Relaxed structures from a DFT study of an adlayer of acac on Sc/Si-terminated ScSi(010) (axes c < a < b)

They can include metastable forms and reference structures, such as a clean host or a free molecule. Learned potentials proposed many of the starting structures, and made any amorphous part.

A slab (C5H7O2Sc44Si44), relaxed in rev-vdW-DF2 with the first 44 atoms held:
102
Lattice="13.552 0 0 -4.034 11.804 0 0 0 27.5" pbc="T T F"
Sc 0.741 0.536 6
Sc 8.998 1.61 6
Sc 3.703 2.683 6
Sc 11.96 3.756 6
Sc 6.666 4.829 6
Sc 1.371 5.902 6
Sc 9.628 6.975 6
Sc 4.334 8.048 6
Sc -0.961 9.121 6
Sc 7.296 10.194 6
Sc 2.001 11.267 6
Si 3.388 0 6.562
Si 11.645 1.073 6.562
Si 6.35 2.146 6.562
Si 1.056 3.219 6.562
Si 9.313 4.292 6.562
Si 4.018 5.365 6.562
Si -1.276 6.439 6.562
Si 6.981 7.512 6.562
Si 1.686 8.585 6.562
Si 9.943 9.658 6.562
Si 4.649 10.731 6.562
Si 10.164 0 8.182
Si 4.869 1.073 8.182
Si -0.425 2.146 8.182
Si 7.832 3.219 8.182
Si 2.537 4.292 8.182
Si 10.794 5.365 8.182
Si 5.5 6.439 8.182
Si 0.205 7.512 8.182
Si 8.462 8.585 8.182
Si 3.167 9.658 8.182
Si -2.127 10.731 8.182
Sc 7.517 0.536 8.744
Sc 2.222 1.61 8.744
Sc 10.479 2.683 8.744
Sc 5.184 3.756 8.744
Sc -0.11 4.829 8.744
Sc 8.147 5.902 8.744
Sc 2.852 6.975 8.744
Sc -2.442 8.048 8.744
Sc 5.815 9.121 8.744
Sc 0.52 10.194 8.744
Sc 8.777 11.267 8.744
Sc 4.871 1.071 10.947
Sc -0.42 2.146 10.938
Sc 7.834 3.217 10.949
Sc 2.536 4.291 10.939
Sc 10.795 5.364 10.947
Sc 5.497 6.439 10.931
Sc 0.205 7.512 10.94
Sc 8.463 8.586 10.938
Sc 3.166 9.655 10.937
Sc -2.128 10.729 10.941
Sc 6.134 11.802 10.93
Si 7.52 0.535 11.503
Si 2.229 1.611 11.497
Si 10.48 2.68 11.503
Si 5.186 3.753 11.505
Si -0.116 4.826 11.495
Si 8.147 5.9 11.505
Si 2.849 6.973 11.495
Si -2.446 8.044 11.496
Si 5.815 9.121 11.495
Si 0.524 10.197 11.494
Si 8.78 11.269 11.496
Si 9.016 1.586 13.124
Si 6.649 4.851 13.121
Si 0.746 0.535 13.166
Si 3.707 2.686 13.163
Si 11.962 3.753 13.157
Si 1.366 5.902 13.164
Si 9.623 6.973 13.162
Si 4.33 8.05 13.159
Si -0.961 9.12 13.166
Si 7.298 10.194 13.161
Si 2.005 11.265 13.156
Sc 11.649 1.068 13.568
Sc 1.057 3.22 13.567
Sc 4.014 5.374 13.566
Sc -1.278 6.438 13.572
Sc 6.971 7.517 13.567
Sc 1.687 8.587 13.568
Sc 9.942 9.655 13.569
Sc 4.655 10.727 13.568
Sc -0.642 11.802 13.573
Sc 6.385 2.165 13.733
Sc 9.285 4.267 13.732
O 6.629 2.374 15.72
O 9.011 4.098 15.72
C 6.474 2.936 16.863
C 8.527 4.42 16.864
H 4.357 2.702 17.027
H 9.416 6.355 17.03
C 7.346 3.891 17.416
C 5.255 2.506 17.637
C 9.319 5.44 17.639
H 5.294 1.417 17.8
H 10.34 5.06 17.802
H 7.075 4.266 18.402
H 5.16 3.014 18.603
H 8.866 5.69 18.606

A slab (C5H7O2Sc44Si44), relaxed in rev-vdW-DF2 with the first 44 atoms held:
102
Lattice="13.552 0 0 -4.034 11.804 0 0 0 27.5" pbc="T T F"
Sc 0.741 0.536 6
Sc 8.998 1.61 6
Sc 3.703 2.683 6
Sc 11.96 3.756 6
Sc 6.666 4.829 6
Sc 1.371 5.902 6
Sc 9.628 6.975 6
Sc 4.334 8.048 6
Sc -0.961 9.121 6
Sc 7.296 10.194 6
Sc 2.001 11.267 6
Si 3.388 0 6.562
Si 11.645 1.073 6.562
Si 6.35 2.146 6.562
Si 1.056 3.219 6.562
Si 9.313 4.292 6.562
Si 4.018 5.365 6.562
Si -1.276 6.439 6.562
Si 6.981 7.512 6.562
Si 1.686 8.585 6.562
Si 9.943 9.658 6.562
Si 4.649 10.731 6.562
Si 10.164 0 8.182
Si 4.869 1.073 8.182
Si -0.425 2.146 8.182
Si 7.832 3.219 8.182
Si 2.537 4.292 8.182
Si 10.794 5.365 8.182
Si 5.5 6.439 8.182
Si 0.205 7.512 8.182
Si 8.462 8.585 8.182
Si 3.167 9.658 8.182
Si -2.127 10.731 8.182
Sc 7.517 0.536 8.744
Sc 2.222 1.61 8.744
Sc 10.479 2.683 8.744
Sc 5.184 3.756 8.744
Sc -0.11 4.829 8.744
Sc 8.147 5.902 8.744
Sc 2.852 6.975 8.744
Sc -2.442 8.048 8.744
Sc 5.815 9.121 8.744
Sc 0.52 10.194 8.744
Sc 8.777 11.267 8.744
Sc 10.167 -0.001 10.931
Sc 4.869 1.074 10.947
Sc -0.424 2.147 10.939
Sc 7.83 3.221 10.949
Sc 2.532 4.292 10.938
Sc 10.792 5.367 10.947
Sc 5.496 6.441 10.93
Sc 0.206 7.513 10.941
Sc 8.464 8.588 10.936
Sc 3.166 9.656 10.938
Sc -2.127 10.73 10.94
Si 7.517 0.538 11.504
Si 2.227 1.612 11.495
Si 10.477 2.685 11.504
Si 5.183 3.758 11.503
Si -0.117 4.827 11.497
Si 8.143 5.903 11.503
Si 2.849 6.973 11.497
Si -2.446 8.045 11.494
Si 5.815 9.121 11.494
Si 0.524 10.198 11.496
Si 8.78 11.27 11.495
Si 9.015 1.587 13.119
Si 6.648 4.852 13.123
Si 0.745 0.536 13.164
Si 3.702 2.685 13.157
Si 11.957 3.752 13.163
Si 1.366 5.903 13.166
Si 9.625 6.977 13.156
Si 4.332 8.048 13.161
Si -0.961 9.122 13.166
Si 7.299 10.192 13.159
Si 2.008 11.269 13.162
Sc 3.39 0.001 13.572
Sc 11.65 1.064 13.565
Sc 1.055 3.218 13.567
Sc 4.014 5.37 13.568
Sc -1.28 6.44 13.573
Sc 6.975 7.515 13.568
Sc 1.688 8.588 13.569
Sc 9.943 9.656 13.568
Sc 4.659 10.726 13.566
Sc 6.38 2.171 13.732
Sc 9.279 4.273 13.732
O 6.665 2.324 15.721
O 9.044 4.05 15.722
C 7.205 1.926 16.816
C 9.254 3.415 16.817
H 11.377 3.636 16.899
H 2.3 11.781 16.895
C 8.41 2.421 17.346
C 6.453 0.851 17.558
C 10.508 3.797 17.56
H 5.438 1.212 17.789
H 10.48 4.875 17.788
H 8.727 1.984 18.292
H 6.949 0.543 18.486
H 10.644 3.233 18.49

A slab (C5H7O2Sc44Si44), relaxed in rev-vdW-DF2 with the first 44 atoms held:
102
Lattice="13.552 0 0 -4.034 11.804 0 0 0 27.5" pbc="T T F"
Sc 0.741 0.536 6
Sc 8.998 1.61 6
Sc 3.703 2.683 6
Sc 11.96 3.756 6
Sc 6.666 4.829 6
Sc 1.371 5.902 6
Sc 9.628 6.975 6
Sc 4.334 8.048 6
Sc -0.961 9.121 6
Sc 7.296 10.194 6
Sc 2.001 11.267 6
Si 3.388 0 6.562
Si 11.645 1.073 6.562
Si 6.35 2.146 6.562
Si 1.056 3.219 6.562
Si 9.313 4.292 6.562
Si 4.018 5.365 6.562
Si -1.276 6.439 6.562
Si 6.981 7.512 6.562
Si 1.686 8.585 6.562
Si 9.943 9.658 6.562
Si 4.649 10.731 6.562
Si 10.164 0 8.182
Si 4.869 1.073 8.182
Si -0.425 2.146 8.182
Si 7.832 3.219 8.182
Si 2.537 4.292 8.182
Si 10.794 5.365 8.182
Si 5.5 6.439 8.182
Si 0.205 7.512 8.182
Si 8.462 8.585 8.182
Si 3.167 9.658 8.182
Si -2.127 10.731 8.182
Sc 7.517 0.536 8.744
Sc 2.222 1.61 8.744
Sc 10.479 2.683 8.744
Sc 5.184 3.756 8.744
Sc -0.11 4.829 8.744
Sc 8.147 5.902 8.744
Sc 2.852 6.975 8.744
Sc -2.442 8.048 8.744
Sc 5.815 9.121 8.744
Sc 0.52 10.194 8.744
Sc 8.777 11.267 8.744
Sc 4.873 1.071 10.931
Sc -0.424 2.145 10.947
Sc 7.837 3.22 10.938
Sc 2.538 4.291 10.949
Sc 10.792 5.365 10.939
Sc 5.499 6.438 10.947
Sc 0.202 7.513 10.931
Sc 8.461 8.586 10.94
Sc 3.168 9.661 10.938
Sc -2.13 10.728 10.937
Sc 6.129 11.803 10.941
Si 7.519 0.539 11.497
Si 2.226 1.609 11.503
Si 10.486 2.685 11.497
Si 5.185 3.753 11.503
Si -0.109 4.827 11.503
Si 8.141 5.9 11.495
Si 2.852 6.974 11.502
Si -2.446 8.046 11.495
Si 5.81 9.118 11.496
Si 0.519 10.195 11.494
Si 8.78 11.271 11.495
Si 3.72 2.661 13.123
Si 1.354 5.925 13.116
Si 0.743 0.536 13.156
Si 9.003 1.61 13.166
Si 11.963 3.76 13.162
Si 6.666 4.828 13.157
Si 9.623 6.976 13.165
Si 4.326 8.047 13.161
Si -0.965 9.124 13.159
Si 7.295 10.194 13.166
Si 2.003 11.268 13.161
Sc 11.648 1.073 13.573
Sc 6.354 2.142 13.568
Sc 9.313 4.294 13.567
Sc -1.281 6.449 13.564
Sc 6.978 7.511 13.573
Sc 1.675 8.591 13.565
Sc 9.943 9.661 13.568
Sc 4.646 10.728 13.569
Sc -0.64 11.801 13.568
Sc 1.089 3.241 13.732
Sc 3.987 5.341 13.732
O 1.305 3.487 15.725
O 3.688 5.208 15.724
H -1.085 3.985 16.746
C 1.041 4.201 16.76
C 3.096 5.681 16.762
H 3.98 7.626 16.756
C 1.862 5.227 17.26
C -0.252 3.876 17.462
C 3.817 6.799 17.469
H -0.241 2.82 17.774
H 4.814 6.449 17.78
H 1.5 5.73 18.157
H -0.435 4.511 18.338
H 3.274 7.171 18.346

A slab (C5H7O2Sc44Si44), relaxed in rev-vdW-DF2 with the first 44 atoms held:
102
Lattice="13.552 0 0 -4.034 11.804 0 0 0 27.5" pbc="T T F"
Sc 0.741 0.536 6
Sc 8.998 1.61 6
Sc 3.703 2.683 6
Sc 11.96 3.756 6
Sc 6.666 4.829 6
Sc 1.371 5.902 6
Sc 9.628 6.975 6
Sc 4.334 8.048 6
Sc -0.961 9.121 6
Sc 7.296 10.194 6
Sc 2.001 11.267 6
Si 3.388 0 6.562
Si 11.645 1.073 6.562
Si 6.35 2.146 6.562
Si 1.056 3.219 6.562
Si 9.313 4.292 6.562
Si 4.018 5.365 6.562
Si -1.276 6.439 6.562
Si 6.981 7.512 6.562
Si 1.686 8.585 6.562
Si 9.943 9.658 6.562
Si 4.649 10.731 6.562
Si 10.164 0 8.182
Si 4.869 1.073 8.182
Si -0.425 2.146 8.182
Si 7.832 3.219 8.182
Si 2.537 4.292 8.182
Si 10.794 5.365 8.182
Si 5.5 6.439 8.182
Si 0.205 7.512 8.182
Si 8.462 8.585 8.182
Si 3.167 9.658 8.182
Si -2.127 10.731 8.182
Sc 7.517 0.536 8.744
Sc 2.222 1.61 8.744
Sc 10.479 2.683 8.744
Sc 5.184 3.756 8.744
Sc -0.11 4.829 8.744
Sc 8.147 5.902 8.744
Sc 2.852 6.975 8.744
Sc -2.442 8.048 8.744
Sc 5.815 9.121 8.744
Sc 0.52 10.194 8.744
Sc 8.777 11.267 8.744
Sc 4.879 1.073 10.939
Sc -0.423 2.148 10.937
Sc 7.836 3.217 10.942
Sc 2.541 4.3 10.939
Sc 10.794 5.365 10.943
Sc 5.495 6.431 10.938
Sc 0.2 7.513 10.942
Sc 8.459 8.582 10.937
Sc 3.157 9.658 10.938
Sc -2.125 10.732 10.937
Sc 6.128 11.802 10.937
Si 7.523 0.536 11.498
Si 2.224 1.611 11.475
Si 10.486 2.674 11.517
Si 5.187 3.753 11.494
Si -0.113 4.826 11.497
Si 8.149 5.904 11.498
Si 2.849 6.977 11.494
Si -2.45 8.056 11.517
Si 5.812 9.12 11.474
Si 0.513 10.195 11.497
Si 8.777 11.267 11.53
Si 0.77 0.558 13.11
Si 7.265 10.172 13.107
Si 9.004 1.606 13.165
Si 3.704 2.682 13.161
Si 11.963 3.75 13.162
Si 6.665 4.829 13.165
Si 1.371 5.902 13.165
Si 9.625 6.981 13.163
Si 4.332 8.048 13.16
Si -0.967 9.125 13.164
Si 2.001 11.267 13.166
Sc 3.387 0.004 13.571
Sc 6.355 2.146 13.567
Sc 1.059 3.217 13.571
Sc 9.312 4.299 13.57
Sc 4.018 5.365 13.566
Sc -1.276 6.432 13.57
Sc 6.976 7.514 13.569
Sc 1.681 8.585 13.567
Sc 4.65 10.726 13.57
Sc 11.668 1.045 13.747
Sc 9.922 9.688 13.747
O 11.891 0.661 15.704
O 9.626 10.019 15.704
C 11.873 0.36 16.954
C 9.334 10.096 16.954
H 10.001 1.267 17.453
H 9.61 8.033 17.451
C 8.515 11.078 17.541
H 11.406 2.305 17.715
H -2.518 9.044 17.717
C 11.041 1.27 17.819
C 9.937 9.02 17.819
H 8.381 10.982 18.619
H 11.055 0.986 18.878
H 9.668 9.12 18.877

A slab (C5H7O2Sc44Si44), relaxed in rev-vdW-DF2 with the first 44 atoms held:
102
Lattice="13.552 0 0 -4.034 11.804 0 0 0 27.5" pbc="T T F"
Sc 0.741 0.536 6
Sc 8.998 1.61 6
Sc 3.703 2.683 6
Sc 11.96 3.756 6
Sc 6.666 4.829 6
Sc 1.371 5.902 6
Sc 9.628 6.975 6
Sc 4.334 8.048 6
Sc -0.961 9.121 6
Sc 7.296 10.194 6
Sc 2.001 11.267 6
Si 3.388 0 6.562
Si 11.645 1.073 6.562
Si 6.35 2.146 6.562
Si 1.056 3.219 6.562
Si 9.313 4.292 6.562
Si 4.018 5.365 6.562
Si -1.276 6.439 6.562
Si 6.981 7.512 6.562
Si 1.686 8.585 6.562
Si 9.943 9.658 6.562
Si 4.649 10.731 6.562
Si 10.164 0 8.182
Si 4.869 1.073 8.182
Si -0.425 2.146 8.182
Si 7.832 3.219 8.182
Si 2.537 4.292 8.182
Si 10.794 5.365 8.182
Si 5.5 6.439 8.182
Si 0.205 7.512 8.182
Si 8.462 8.585 8.182
Si 3.167 9.658 8.182
Si -2.127 10.731 8.182
Sc 7.517 0.536 8.744
Sc 2.222 1.61 8.744
Sc 10.479 2.683 8.744
Sc 5.184 3.756 8.744
Sc -0.11 4.829 8.744
Sc 8.147 5.902 8.744
Sc 2.852 6.975 8.744
Sc -2.442 8.048 8.744
Sc 5.815 9.121 8.744
Sc 0.52 10.194 8.744
Sc 8.777 11.267 8.744
Sc 10.158 0 10.94
Sc 4.886 1.077 10.941
Sc -0.423 2.147 10.937
Sc 7.837 3.215 10.947
Sc 10.79 5.362 10.934
Sc 5.496 6.438 10.942
Sc 0.201 7.517 10.939
Sc 8.449 8.574 10.938
Sc 3.157 9.662 10.943
Sc -2.126 10.729 10.934
Sc 2.537 4.299 10.95
Si 7.525 0.537 11.508
Si 2.248 1.627 11.454
Si 10.487 2.672 11.505
Si 5.183 3.756 11.499
Si -0.11 4.826 11.512
Si 8.145 5.9 11.497
Si 2.845 6.976 11.497
Si -2.451 8.05 11.511
Si 5.807 9.125 11.482
Si 0.511 10.2 11.502
Si 8.771 11.258 11.502
Si 0.787 0.543 13
Si 11.942 3.762 13.119
Si 7.262 10.193 13.128
Si 9.029 1.606 13.19
Si 3.696 2.682 13.155
Si 6.663 4.831 13.169
Si 1.368 5.897 13.167
Si 9.621 6.982 13.155
Si 4.327 8.05 13.164
Si -0.969 9.124 13.153
Si 1.991 11.271 13.175
Sc 3.372 0.01 13.602
Sc 6.357 2.147 13.574
Sc 9.315 4.303 13.572
Sc 4.017 5.369 13.578
Sc -1.283 6.435 13.57
Sc 6.973 7.515 13.573
Sc 1.674 8.58 13.57
Sc 4.642 10.73 13.573
Sc 11.732 1.054 13.684
Sc 9.907 9.704 13.736
Sc 1.021 3.183 13.761
H 2.197 1.008 15.58
O 0.505 2.643 15.649
O 9.775 10.158 15.709
H -1.466 11.01 15.832
C -3.562 11.457 15.758
C 12.935 0.565 16.026
C 1.9 0.059 16.068
C -0.53 1.962 16.099
H 11.68 3.644 16.207
H 12.019 0.089 16.395
C 11.961 2.763 16.806
H 11.064 2.167 17.028
H 2.007 0.245 17.153
H 12.374 3.133 17.76

A slab (C10H14O4Sc44Si44), relaxed in rev-vdW-DF2 with the first 44 atoms held:
116
Lattice="13.552 0 0 -4.034 11.804 0 0 0 27.5" pbc="T T F"
Sc 0.741 0.536 6
Sc 8.998 1.61 6
Sc 3.703 2.683 6
Sc 11.96 3.756 6
Sc 6.666 4.829 6
Sc 1.371 5.902 6
Sc 9.628 6.975 6
Sc 4.334 8.048 6
Sc -0.961 9.121 6
Sc 7.296 10.194 6
Sc 2.001 11.267 6
Si 3.388 0 6.562
Si 11.645 1.073 6.562
Si 6.35 2.146 6.562
Si 1.056 3.219 6.562
Si 9.313 4.292 6.562
Si 4.018 5.365 6.562
Si -1.276 6.439 6.562
Si 6.981 7.512 6.562
Si 1.686 8.585 6.562
Si 9.943 9.658 6.562
Si 4.649 10.731 6.562
Si 10.164 0 8.182
Si 4.869 1.073 8.182
Si -0.425 2.146 8.182
Si 7.832 3.219 8.182
Si 2.537 4.292 8.182
Si 10.794 5.365 8.182
Si 5.5 6.439 8.182
Si 0.205 7.512 8.182
Si 8.462 8.585 8.182
Si 3.167 9.658 8.182
Si -2.127 10.731 8.182
Sc 7.517 0.536 8.744
Sc 2.222 1.61 8.744
Sc 10.479 2.683 8.744
Sc 5.184 3.756 8.744
Sc -0.11 4.829 8.744
Sc 8.147 5.902 8.744
Sc 2.852 6.975 8.744
Sc -2.442 8.048 8.744
Sc 5.815 9.121 8.744
Sc 0.52 10.194 8.744
Sc 8.777 11.267 8.744
Sc 10.166 0 10.939
Sc 4.872 1.073 10.939
Sc -0.426 2.145 10.945
Sc 7.833 3.22 10.945
Sc 2.536 4.291 10.939
Sc 10.791 5.367 10.938
Sc 5.5 6.439 10.944
Sc 0.199 7.512 10.927
Sc 8.46 8.586 10.94
Sc 3.171 9.659 10.928
Sc -2.128 10.73 10.943
Si 7.518 0.538 11.504
Si 2.224 1.606 11.505
Si 10.479 2.684 11.496
Si 5.186 3.754 11.505
Si -0.113 4.826 11.501
Si 8.137 5.898 11.494
Si 2.851 6.974 11.501
Si -2.443 8.052 11.493
Si 5.812 9.121 11.496
Si 0.522 10.196 11.501
Si 8.785 11.273 11.495
Si 3.702 2.685 13.074
Si 1.35 5.927 13.111
Si 2.018 11.248 13.119
Si 0.744 0.541 13.152
Si 8.999 1.609 13.159
Si 11.958 3.762 13.161
Si 6.659 4.828 13.152
Si 9.622 6.978 13.165
Si 4.327 8.047 13.156
Si -0.962 9.127 13.151
Si 7.299 10.195 13.167
Sc 11.646 1.073 13.57
Sc 9.311 4.296 13.572
Sc -1.282 6.453 13.563
Sc 6.977 7.51 13.572
Sc 1.681 8.588 13.564
Sc 9.945 9.661 13.573
Sc 4.649 10.724 13.568
Sc 3.425 0.023 13.737
Sc 6.319 2.122 13.737
Sc 1.084 3.249 13.729
Sc 3.977 5.347 13.731
O 3.63 0.28 15.728
O 6.006 2.005 15.727
O 1.303 3.476 15.726
O 3.695 5.21 15.727
H -1.089 4.018 16.726
H 3.926 7.651 16.726
H 1.261 0.83 16.781
C 3.383 0.968 16.783
C 5.429 2.453 16.783
C 1.039 4.195 16.759
H 6.221 4.426 16.781
C 3.092 5.684 16.759
C 4.216 1.972 17.303
C 1.864 5.217 17.262
C -0.265 3.889 17.45
C 2.091 0.642 17.483
C 6.141 3.58 17.484
C 3.787 6.83 17.451
H 7.166 3.264 17.734
H -1.962 11.373 17.732
H -0.28 2.832 17.757
H 4.795 6.514 17.764
H 3.857 2.468 18.204
H 1.494 5.727 18.152
H -0.445 4.524 18.326
H 3.236 7.201 18.323
H 1.94 1.233 18.395
H 5.625 3.907 18.395

A slab (C10H14O4Sc44Si44), relaxed in rev-vdW-DF2 with the first 44 atoms held:
116
Lattice="13.552 0 0 -4.034 11.804 0 0 0 27.5" pbc="T T F"
Sc 0.741 0.536 6
Sc 8.998 1.61 6
Sc 3.703 2.683 6
Sc 11.96 3.756 6
Sc 6.666 4.829 6
Sc 1.371 5.902 6
Sc 9.628 6.975 6
Sc 4.334 8.048 6
Sc -0.961 9.121 6
Sc 7.296 10.194 6
Sc 2.001 11.267 6
Si 3.388 0 6.562
Si 11.645 1.073 6.562
Si 6.35 2.146 6.562
Si 1.056 3.219 6.562
Si 9.313 4.292 6.562
Si 4.018 5.365 6.562
Si -1.276 6.439 6.562
Si 6.981 7.512 6.562
Si 1.686 8.585 6.562
Si 9.943 9.658 6.562
Si 4.649 10.731 6.562
Si 10.164 0 8.182
Si 4.869 1.073 8.182
Si -0.425 2.146 8.182
Si 7.832 3.219 8.182
Si 2.537 4.292 8.182
Si 10.794 5.365 8.182
Si 5.5 6.439 8.182
Si 0.205 7.512 8.182
Si 8.462 8.585 8.182
Si 3.167 9.658 8.182
Si -2.127 10.731 8.182
Sc 7.517 0.536 8.744
Sc 2.222 1.61 8.744
Sc 10.479 2.683 8.744
Sc 5.184 3.756 8.744
Sc -0.11 4.829 8.744
Sc 8.147 5.902 8.744
Sc 2.852 6.975 8.744
Sc -2.442 8.048 8.744
Sc 5.815 9.121 8.744
Sc 0.52 10.194 8.744
Sc 8.777 11.267 8.744
Sc 4.871 1.073 10.939
Sc -0.422 2.145 10.939
Sc 7.832 3.218 10.945
Sc 2.539 4.293 10.945
Sc 10.793 5.364 10.939
Sc 5.497 6.44 10.938
Sc 0.205 7.512 10.944
Sc 8.457 8.584 10.927
Sc 3.166 9.658 10.94
Sc -2.123 10.732 10.928
Sc 6.129 11.803 10.943
Si 7.525 0.541 11.495
Si 2.224 1.611 11.503
Si 10.482 2.678 11.505
Si 5.185 3.756 11.496
Si -0.108 4.827 11.505
Si 8.145 5.899 11.502
Si 2.843 6.971 11.494
Si -2.443 8.047 11.501
Si 5.815 9.124 11.493
Si 0.518 10.193 11.496
Si 8.779 11.268 11.501
Si 0.758 0.516 13.118
Si 11.96 3.757 13.075
Si 9.608 6.999 13.112
Si 9.003 1.613 13.152
Si 3.706 2.682 13.158
Si 6.664 4.835 13.162
Si 1.365 5.9 13.152
Si 4.328 8.05 13.165
Si -0.967 9.119 13.157
Si 7.295 10.199 13.15
Si 2.005 11.267 13.166
Sc 6.352 2.146 13.57
Sc 4.016 5.368 13.572
Sc 6.976 7.526 13.563
Sc 1.683 8.582 13.572
Sc 9.939 9.661 13.564
Sc 4.651 10.734 13.573
Sc -0.645 11.796 13.568
Sc 11.683 1.095 13.737
Sc 1.026 3.193 13.736
Sc 9.342 4.321 13.73
Sc -1.316 6.419 13.73
O 11.896 1.343 15.728
O 0.72 3.068 15.727
O 9.566 4.542 15.726
O -1.596 6.276 15.726
H 9.528 1.882 16.782
C 11.649 2.031 16.783
C 0.143 3.515 16.783
H 7.184 5.085 16.762
C 9.314 5.243 16.774
H 0.943 5.486 16.784
C -2.185 6.733 16.774
H -1.367 8.707 16.763
C 12.482 3.036 17.302
C 10.146 6.256 17.285
C 10.358 1.702 17.485
C 0.858 4.639 17.486
C 8.016 4.929 17.472
C -1.483 7.869 17.473
H 10.345 0.631 17.74
H 7.995 3.863 17.749
H 1.881 4.32 17.738
H -0.466 7.555 17.756
H 12.122 3.532 18.203
H 9.787 6.751 18.187
H 10.205 2.297 18.394
H 0.341 4.968 18.396
H 7.852 5.541 18.367
H -2.017 8.218 18.366

A slab (C10H14O4Sc44Si44), relaxed in rev-vdW-DF2 with the first 44 atoms held:
116
Lattice="13.552 0 0 -4.034 11.804 0 0 0 27.5" pbc="T T F"
Sc 0.741 0.536 6
Sc 8.998 1.61 6
Sc 3.703 2.683 6
Sc 11.96 3.756 6
Sc 6.666 4.829 6
Sc 1.371 5.902 6
Sc 9.628 6.975 6
Sc 4.334 8.048 6
Sc -0.961 9.121 6
Sc 7.296 10.194 6
Sc 2.001 11.267 6
Si 3.388 0 6.562
Si 11.645 1.073 6.562
Si 6.35 2.146 6.562
Si 1.056 3.219 6.562
Si 9.313 4.292 6.562
Si 4.018 5.365 6.562
Si -1.276 6.439 6.562
Si 6.981 7.512 6.562
Si 1.686 8.585 6.562
Si 9.943 9.658 6.562
Si 4.649 10.731 6.562
Si 10.164 0 8.182
Si 4.869 1.073 8.182
Si -0.425 2.146 8.182
Si 7.832 3.219 8.182
Si 2.537 4.292 8.182
Si 10.794 5.365 8.182
Si 5.5 6.439 8.182
Si 0.205 7.512 8.182
Si 8.462 8.585 8.182
Si 3.167 9.658 8.182
Si -2.127 10.731 8.182
Sc 7.517 0.536 8.744
Sc 2.222 1.61 8.744
Sc 10.479 2.683 8.744
Sc 5.184 3.756 8.744
Sc -0.11 4.829 8.744
Sc 8.147 5.902 8.744
Sc 2.852 6.975 8.744
Sc -2.442 8.048 8.744
Sc 5.815 9.121 8.744
Sc 0.52 10.194 8.744
Sc 8.777 11.267 8.744
Sc 4.867 1.074 10.939
Sc -0.424 2.146 10.944
Sc 7.827 3.218 10.927
Sc 2.536 4.292 10.94
Sc 10.799 5.365 10.928
Sc 5.499 6.436 10.943
Sc 0.207 7.51 10.939
Sc 8.466 8.583 10.939
Sc 3.168 9.656 10.945
Sc -2.124 10.731 10.945
Sc 6.129 11.802 10.939
Si 7.516 0.532 11.502
Si 2.213 1.604 11.494
Si 10.479 2.681 11.501
Si 5.185 3.758 11.493
Si -0.112 4.827 11.496
Si 8.15 5.902 11.501
Si 2.861 6.979 11.495
Si -2.44 8.049 11.503
Si 5.818 9.116 11.505
Si 0.521 10.194 11.496
Si 8.78 11.265 11.505
Si 8.978 1.633 13.113
Si 9.647 6.954 13.118
Si 7.296 10.194 13.075
Si 0.736 0.534 13.152
Si 3.699 2.684 13.165
Si 11.956 3.753 13.157
Si 6.665 4.833 13.15
Si 1.375 5.901 13.167
Si 4.339 8.05 13.152
Si -0.958 9.119 13.158
Si 2.001 11.272 13.162
Sc 3.387 0.002 13.572
Sc 6.346 2.159 13.564
Sc 1.053 3.216 13.572
Sc 9.309 4.295 13.564
Sc 4.021 5.367 13.573
Sc -1.275 6.43 13.568
Sc 1.688 8.583 13.57
Sc 11.607 1.052 13.731
Sc 7.019 7.532 13.736
Sc 9.914 9.631 13.736
Sc 4.679 10.758 13.73
O 11.331 0.906 15.726
O 7.233 7.777 15.726
O 9.607 9.504 15.726
O 4.907 10.975 15.726
H 0.312 0.11 16.802
C 10.748 1.353 16.781
H 11.564 3.328 16.778
H 4.872 8.31 16.802
C 6.993 8.454 16.79
C 9.037 9.941 16.79
H 2.534 11.499 16.784
C 4.663 11.665 16.782
C 9.531 0.87 17.297
C 7.829 9.454 17.314
C 11.452 2.486 17.484
C 5.707 8.117 17.496
C 9.755 11.061 17.496
C 3.371 11.342 17.487
H 5.692 7.042 17.734
H -2.771 10.742 17.736
H 12.471 2.171 17.76
H 3.356 10.275 17.759
H 9.178 1.357 18.206
H 7.475 9.94 18.223
H 7.245 0.144 18.387
H 10.922 2.829 18.38
H 5.561 8.698 18.415
H 9.246 11.379 18.415
